Relaxed structures from a DFT study of these cases:
- the Mg-C pair (Mg on Cu's site and interstitial C) in Cu (Fm-3m); 108-site supercell
- Mg on Cu's site in Cu (Fm-3m); 108-site supercell
- interstitial C in Cu (Fm-3m); 108-site supercell

They can include metastable forms, forms that only their symmetry keeps from distorting, and reference structures, such as a clean host or a free molecule. Many lattices were held, and may come from another functional. Learned potentials proposed many of the starting structures, and made any amorphous part.

A supercell with Mg in place of Cu and interstitial C (1 C, 107 Cu and 1 Mg atoms), relaxed in r2SCAN:
109
Lattice="0 0 10.7158 10.7158 0 0 0 10.7158 0" pbc="T T T"
Cu 1.786 0 1.783
Cu 5.242 0 1.788
Cu 9.046 0 1.788
Cu 0.024 1.806 1.788
Cu 3.548 1.806 1.788
Cu 7.144 1.902 1.788
Cu 1.786 3.583 1.79
Cu 5.338 3.596 1.788
Cu 8.95 3.596 1.788
Cu 0.011 5.358 1.79
Cu 3.561 5.358 1.79
Cu 7.144 5.358 1.783
Cu 1.786 7.133 1.79
Cu 5.338 7.12 1.788
Cu 8.95 7.12 1.788
Cu 7.144 8.814 1.788
Cu 0.024 8.91 1.788
Cu 3.548 8.91 1.788
C 7.144 0 1.969
Cu 0.025 0 3.596
Cu 3.546 0 3.596
Cu 1.786 1.8 3.58
Cu 5.341 1.802 3.605
Cu 8.946 1.802 3.605
Cu 0.007 3.579 3.574
Cu 3.565 3.579 3.574
Cu 7.144 3.597 3.596
Cu 1.786 5.358 3.576
Cu 5.344 5.358 3.58
Cu 8.944 5.358 3.58
Cu 0.007 7.137 3.574
Cu 3.565 7.137 3.574
Cu 7.144 7.118 3.596
Cu 1.786 8.916 3.58
Cu 5.341 8.913 3.605
Cu 8.946 8.913 3.605
Cu 7.144 0 3.824
Cu 1.786 0 5.357
Cu 5.315 0 5.419
Cu 8.973 0 5.419
Cu 0.015 1.798 5.361
Cu 3.557 1.798 5.361
Cu 7.144 1.829 5.419
Cu 1.786 3.582 5.356
Cu 5.346 3.587 5.361
Cu 8.942 3.587 5.361
Cu 0.01 5.358 5.356
Cu 3.561 5.358 5.356
Cu 7.144 5.358 5.357
Cu 1.786 7.133 5.356
Cu 5.346 7.129 5.361
Cu 8.942 7.129 5.361
Cu 0.015 8.918 5.361
Cu 3.557 8.918 5.361
Cu 7.144 8.887 5.419
Cu 0.041 0 7.133
Cu 3.531 0 7.133
Cu 1.786 1.802 7.137
Cu 5.33 1.814 7.141
Cu 8.958 1.814 7.141
Cu 0.015 3.587 7.136
Cu 3.557 3.587 7.136
Cu 7.144 3.613 7.133
Cu 1.786 5.358 7.135
Cu 5.342 5.358 7.137
Cu 8.946 5.358 7.137
Cu 0.015 7.129 7.136
Cu 3.557 7.129 7.136
Cu 7.144 7.102 7.133
Cu 1.786 8.914 7.137
Cu 5.33 8.902 7.141
Cu 8.958 8.902 7.141
Cu 7.144 0 7.161
Cu 1.786 0 8.924
Cu 5.285 0 8.865
Cu 9.003 0 8.865
Cu 0.024 1.804 8.915
Cu 3.548 1.804 8.915
Cu 7.144 1.859 8.865
Cu 1.786 3.586 8.92
Cu 5.34 3.596 8.915
Cu 8.948 3.596 8.915
Cu 0.014 5.358 8.92
Cu 3.558 5.358 8.92
Cu 7.144 5.358 8.924
Cu 1.786 7.13 8.92
Cu 5.34 7.119 8.915
Cu 8.948 7.119 8.915
Cu 0.024 8.912 8.915
Cu 3.548 8.912 8.915
Cu 7.144 8.857 8.865
Mg 7.144 0 10.562
Cu 0.016 0 10.694
Cu 3.556 0 10.694
Cu 1.786 1.799 10.705
Cu 5.299 1.845 10.682
Cu 8.989 1.845 10.682
Cu 0.024 3.596 10.712
Cu 3.547 3.596 10.712
Cu 7.144 3.588 10.694
Cu 1.786 5.358 10.714
Cu 5.345 5.358 10.705
Cu 8.943 5.358 10.705
Cu 0.024 7.119 10.712
Cu 3.547 7.119 10.712
Cu 7.144 7.128 10.694
Cu 1.786 8.917 10.705
Cu 5.299 8.871 10.682
Cu 8.989 8.871 10.682

A supercell with Mg in place of Cu and interstitial C (1 C, 107 Cu and 1 Mg atoms), relaxed in r2SCAN:
109
Lattice="0 0 10.7158 10.7158 0 0 0 10.7158 0" pbc="T T T"
Mg 7.147 10.713 0.003
Cu 1.808 0.019 1.785
Cu 5.299 0.018 1.824
Cu 8.989 0.149 1.845
Cu 0.039 1.828 1.793
Cu 3.564 1.803 1.789
Cu 7.126 1.845 1.824
Cu 1.799 3.579 1.787
Cu 5.341 3.58 1.789
Cu 8.936 3.581 1.792
Cu 0.021 5.335 1.789
Cu 3.565 5.345 1.787
Cu 7.125 5.336 1.785
Cu 8.936 7.037 1.792
Cu 1.808 7.122 1.789
Cu 5.316 7.105 1.793
Cu 0.107 8.924 1.792
Cu 3.563 8.923 1.792
Cu 6.995 8.871 1.845
C 8.896 8.964 1.752
Cu 0.04 0.024 3.612
Cu 3.557 0.015 3.599
Cu 7.122 0.022 3.585
Cu 1.797 1.801 3.582
Cu 5.343 1.801 3.585
Cu 8.936 1.828 3.611
Cu 0.017 3.578 3.589
Cu 3.568 3.576 3.581
Cu 7.128 3.587 3.599
Cu 5.343 5.347 3.582
Cu 8.933 5.335 3.593
Cu 1.793 5.35 3.58
Cu 0.023 7.12 3.595
Cu 3.566 7.127 3.589
Cu 7.12 7.104 3.612
Cu 1.808 8.927 3.593
Cu 5.316 8.923 3.611
Cu 8.936 8.924 3.679
Cu 1.796 0.009 5.368
Cu 5.35 0.009 5.367
Cu 8.928 0.019 5.38
Cu 0.01 1.801 5.368
Cu 3.569 1.798 5.365
Cu 7.135 1.793 5.367
Cu 1.793 3.576 5.364
Cu 5.345 3.575 5.365
Cu 8.931 3.579 5.371
Cu 7.135 5.348 5.368
Cu 0.008 5.35 5.365
Cu 3.568 5.351 5.364
Cu 1.793 7.136 5.365
Cu 5.343 7.134 5.368
Cu 8.933 7.122 5.38
Cu 0.021 8.927 5.38
Cu 3.565 8.929 5.371
Cu 7.125 8.931 5.38
Cu 0.027 0.015 7.128
Cu 3.56 0.011 7.132
Cu 1.793 1.798 7.141
Cu 5.346 1.798 7.138
Cu 8.933 1.803 7.135
Cu 0.009 3.576 7.14
Cu 3.569 3.575 7.14
Cu 7.133 3.584 7.132
Cu 8.931 5.345 7.137
Cu 1.793 5.351 7.14
Cu 5.345 5.351 7.141
Cu 0.017 7.127 7.138
Cu 3.568 7.135 7.14
Cu 7.128 7.117 7.128
Cu 1.799 8.929 7.137
Cu 5.341 8.926 7.135
Cu 8.936 8.923 7.135
Cu 7.131 0.013 7.154
Cu 1.795 0.009 8.922
Cu 5.321 0.004 8.893
Cu 8.968 0.018 8.871
Cu 0.013 1.801 8.915
Cu 3.566 1.798 8.918
Cu 7.139 1.823 8.893
Cu 1.793 3.575 8.917
Cu 5.346 3.577 8.918
Cu 8.933 3.58 8.913
Cu 0.01 5.347 8.915
Cu 7.135 5.349 8.922
Cu 3.569 5.351 8.917
Cu 1.797 7.134 8.915
Cu 5.343 7.131 8.915
Cu 8.936 7.105 8.888
Cu 0.039 8.923 8.888
Cu 3.564 8.926 8.913
Cu 7.126 8.892 8.871
Cu 8.989 8.871 10.566
Cu 0.013 0.022 10.694
Cu 3.582 0.013 10.703
Cu 1.795 1.793 10.707
Cu 5.321 1.823 10.711
Cu 8.968 1.845 10.698
Cu 0.027 3.587 10.7
Cu 3.56 3.584 10.705
Cu 7.131 3.562 10.703
Cu 1.796 5.348 10.707
Cu 5.35 5.349 10.707
Cu 8.928 5.336 10.697
Cu 0.04 7.104 10.692
Cu 3.557 7.117 10.7
Cu 7.122 7.131 10.694
Cu 1.808 8.931 10.697
Cu 5.299 8.892 10.698

A supercell with Mg in place of Cu and interstitial C (1 C, 107 Cu and 1 Mg atoms), relaxed in r2SCAN:
109
Lattice="0 0 10.7158 10.7158 0 0 0 10.7158 0" pbc="T T T"
Mg 7.165 0 0.029
Cu 10.677 0 0.024
Cu 1.765 1.807 0.022
Cu 5.341 1.845 0.024
Cu 8.968 1.836 0.016
Cu 0.007 3.596 0.007
Cu 3.558 3.61 0.02
Cu 7.153 3.57 0.007
Cu 1.774 5.358 0.013
Cu 5.373 5.358 0.013
Cu 8.929 5.358 0.008
Cu 0.007 7.12 0.007
Cu 3.558 7.106 0.02
Cu 7.153 7.146 0.007
Cu 1.765 8.909 0.022
Cu 5.341 8.871 0.024
Cu 8.968 8.88 0.016
Cu 3.59 0 0.119
Cu 1.766 0 1.809
Cu 8.967 0 1.837
Cu 0.002 1.8 1.802
Cu 3.564 1.811 1.818
Cu 7.15 1.83 1.832
Cu 1.78 3.584 1.798
Cu 5.358 3.59 1.802
Cu 8.936 3.589 1.8
Cu 3.568 5.358 1.801
Cu 7.151 5.358 1.792
Cu 10.713 5.358 1.796
Cu 1.78 7.132 1.798
Cu 5.358 7.125 1.802
Cu 8.936 7.127 1.8
Cu 0.002 8.916 1.802
Cu 3.564 8.904 1.818
Cu 7.15 8.886 1.832
Cu 5.341 0 1.858
Cu 0.005 0 3.587
Cu 3.555 0 3.591
Cu 7.155 0 3.565
Cu 1.773 1.803 3.576
Cu 5.363 1.808 3.585
Cu 8.936 1.802 3.58
Cu 3.567 3.587 3.575
Cu 7.151 3.595 3.587
Cu 10.712 3.583 3.575
Cu 1.777 5.358 3.574
Cu 5.361 5.358 3.576
Cu 8.934 5.358 3.576
Cu 3.567 7.129 3.575
Cu 7.151 7.121 3.587
Cu 10.712 7.133 3.575
Cu 1.773 8.912 3.576
Cu 5.363 8.908 3.585
Cu 8.936 8.914 3.58
Cu 1.764 0 5.335
Cu 5.378 0 5.335
Cu 8.931 0 5.344
Cu 3.566 1.811 5.335
Cu 7.154 1.793 5.349
Cu 10.711 1.797 5.348
Cu 1.778 3.583 5.349
Cu 5.36 3.586 5.349
Cu 3.568 5.358 5.346
Cu 1.778 7.132 5.349
Cu 5.36 7.129 5.349
Cu 3.566 8.905 5.335
Cu 7.154 8.923 5.349
Cu 10.711 8.919 5.348
Cu 8.934 3.583 5.351
Cu 7.151 5.358 5.352
Cu 10.71 5.358 5.35
Cu 8.934 7.133 5.351
Cu 3.558 0 7.019
Cu 7.176 0 7.126
Cu 10.705 0 7.106
Cu 1.763 1.812 7.119
Cu 5.375 1.818 7.109
Cu 8.938 1.806 7.121
Cu 3.568 3.6 7.119
Cu 7.153 3.593 7.124
Cu 10.71 3.585 7.134
Cu 1.772 5.358 7.127
Cu 5.368 5.358 7.127
Cu 8.933 5.358 7.133
Cu 3.568 7.116 7.119
Cu 7.153 7.123 7.124
Cu 10.71 7.131 7.134
Cu 1.763 8.903 7.119
Cu 5.375 8.898 7.109
Cu 8.938 8.91 7.121
Cu 1.652 0 8.935
C 3.55 0 8.93
Cu 5.454 0 8.864
Cu 8.971 0 8.891
Cu 7.17 1.835 8.895
Cu 10.697 1.816 8.924
Cu 3.568 1.91 8.924
Cu 1.766 3.6 8.926
Cu 5.374 3.605 8.923
Cu 8.936 3.592 8.924
Cu 3.569 5.358 8.925
Cu 7.155 5.358 8.931
Cu 10.708 5.358 8.926
Cu 1.766 7.116 8.926
Cu 5.374 7.111 8.923
Cu 8.936 7.124 8.924
Cu 3.568 8.806 8.924
Cu 7.17 8.881 8.895
Cu 10.697 8.899 8.924
